Relaxed crystal structures

Sc2NiP2 (P63/mmc), relaxed in r2SCAN:
{"group": "P6_3/mmc", "cell": {"a": 3.794, "c": 13.082}, "sites": [["Sc", "4f", "1/3", "2/3", 0.1141], ["Ni", "2b", 0, 0, 0.25], ["P", "2a", 0, 0, 0], ["P", "2d", "1/3", "2/3", 0.75]]}

Ti2NiP2 (P63/mmc), relaxed in r2SCAN:
{"group": "P6_3/mmc", "cell": {"a": 3.66, "c": 11.979}, "sites": [["Ti", "4f", "1/3", "2/3", 0.1072], ["Ni", "2b", 0, 0, 0.25], ["P", "2a", 0, 0, 0], ["P", "2d", "1/3", "2/3", 0.75]]}

Zr2FeP2 (C2/m), relaxed in r2SCAN:
{"group": "C2/m", "cell": {"a": 6.683, "b": 3.889, "c": 12.445, "beta": 90.13}, "sites": [["Zr", "4i", 0.3321, 0, 0.3857], ["Zr", "4i", 0.3344, 0, 0.1149], ["Fe", "4i", 0.0044, 0, 0.2277], ["P", "2a", 0, 0, 0], ["P", "2c", 0, 0, 0.5], ["P", "4i", 0.3324, 0, 0.7476]]}

Zr2FeP2 (P63/mmc), no spin, relaxed in r2SCAN:
{"group": "P6_3/mmc", "cell": {"a": 3.91, "c": 11.99}, "sites": [["Zr", "4f", "1/3", "2/3", 0.1161], ["Fe", "2b", 0, 0, 0.25], ["P", "2a", 0, 0, 0], ["P", "2d", "1/3", "2/3", 0.75]]}

Ti2NiP2 (Pnma), relaxed in r2SCAN:
{"group": "Pnma", "cell": {"a": 11.713, "b": 3.569, "c": 6.568}, "sites": [["Ti", "4c", 0.1033, 0.25, 0.0385], ["Ti", "4c", 0.3869, 0.25, 0.1255], ["Ni", "4c", 0.2858, 0.25, 0.7647], ["P", "4c", 0.2505, 0.25, 0.4377], ["P", "4c", 0.4797, 0.25, 0.7656]]}

Ti2NiP2 (Pmn21), relaxed in r2SCAN:
{"group": "Pmn2_1", "cell": {"a": 3.597, "b": 5.936, "c": 6.582}, "sites": [["Ti", "2a", 0, 0.7254, 0.0385], ["Ti", "2a", 0, 0.2577, 0.1281], ["Ni", "2a", 0, 0.0871, 0.7629], ["P", "2a", 0, -0.0089, 0.4359], ["P", "2a", 0, 0.4697, 0.7532]]}

Ti2NiP2 (P21/m), relaxed in PBEsol:
{"group": "P2_1/m", "cell": {"a": 5.907, "b": 3.537, "c": 6.498, "beta": 93.16}, "sites": [["Ti", "2e", 0.0111, 0.25, 0.6864], ["Ti", "2e", 0.5121, 0.25, 0.7727], ["Ni", "2e", 0.1571, 0.25, 0.0673], ["P", "2e", 0.7599, 0.25, 0.1163], ["P", "2e", 0.2723, 0.25, 0.415]]}

Ti2NiP2 (Pmn21), relaxed in PBEsol:
{"group": "Pmn2_1", "cell": {"a": 3.564, "b": 5.882, "c": 6.566}, "sites": [["Ti", "2a", 0, 0.7264, 0.0385], ["Ti", "2a", 0, 0.2568, 0.1308], ["Ni", "2a", 0, 0.0842, 0.764], ["P", "2a", 0, -0.0118, 0.4384], ["P", "2a", 0, 0.4679, 0.755]]}

Ti2NiP2 (Pmc21), relaxed in PBEsol:
{"group": "Pmc2_1", "cell": {"a": 3.534, "b": 6.566, "c": 5.905}, "sites": [["Ti", "2a", 0, 0.4532, 0.02], ["Ti", "2b", 0.5, 0.0578, 0.9946], ["Ni", "2a", 0, 0.8265, 0.1637], ["P", "2a", 0, 0.8377, 0.7837], ["P", "2b", 0.5, 0.6389, 0.2398]]}

Ti2NiP2 (P21/m), relaxed in r2SCAN:
{"group": "P2_1/m", "cell": {"a": 6.67, "b": 3.538, "c": 11.895, "beta": 101.32}, "sites": [["Ti", "2e", 0.6739, 0.25, 0.988], ["Ti", "2e", 0.9007, 0.25, 0.2589], ["Ti", "2e", 0.2965, 0.75, 0.2788], ["Ti", "2e", 0.2742, 0.25, 0.4987], ["Ni", "2e", 0.4995, 0.25, 0.1775], ["Ni", "2e", 0.9666, 0.75, 0.0766], ["P", "2e", 0.1592, 0.25, 0.125], ["P", "2e", 0.6719, 0.75, 0.1405], ["P", "2e", 0.543, 0.25, 0.3682], ["P", "2e", 0.0371, 0.75, 0.3961]]}

Ti2NiP2 (Cmc21), relaxed in r2SCAN:
{"group": "Cmc2_1", "cell": {"a": 3.535, "b": 14.15, "c": 5.596}, "sites": [["Ti", "4a", 0, 0.303, 0.534], ["Ti", "4a", 0, 0.4787, 0.2286], ["Ni", "4a", 0, 0.1076, 0.3919], ["P", "4a", 0, 0.0689, 0.0113], ["P", "4a", 0, 0.3217, 0.0481]]}
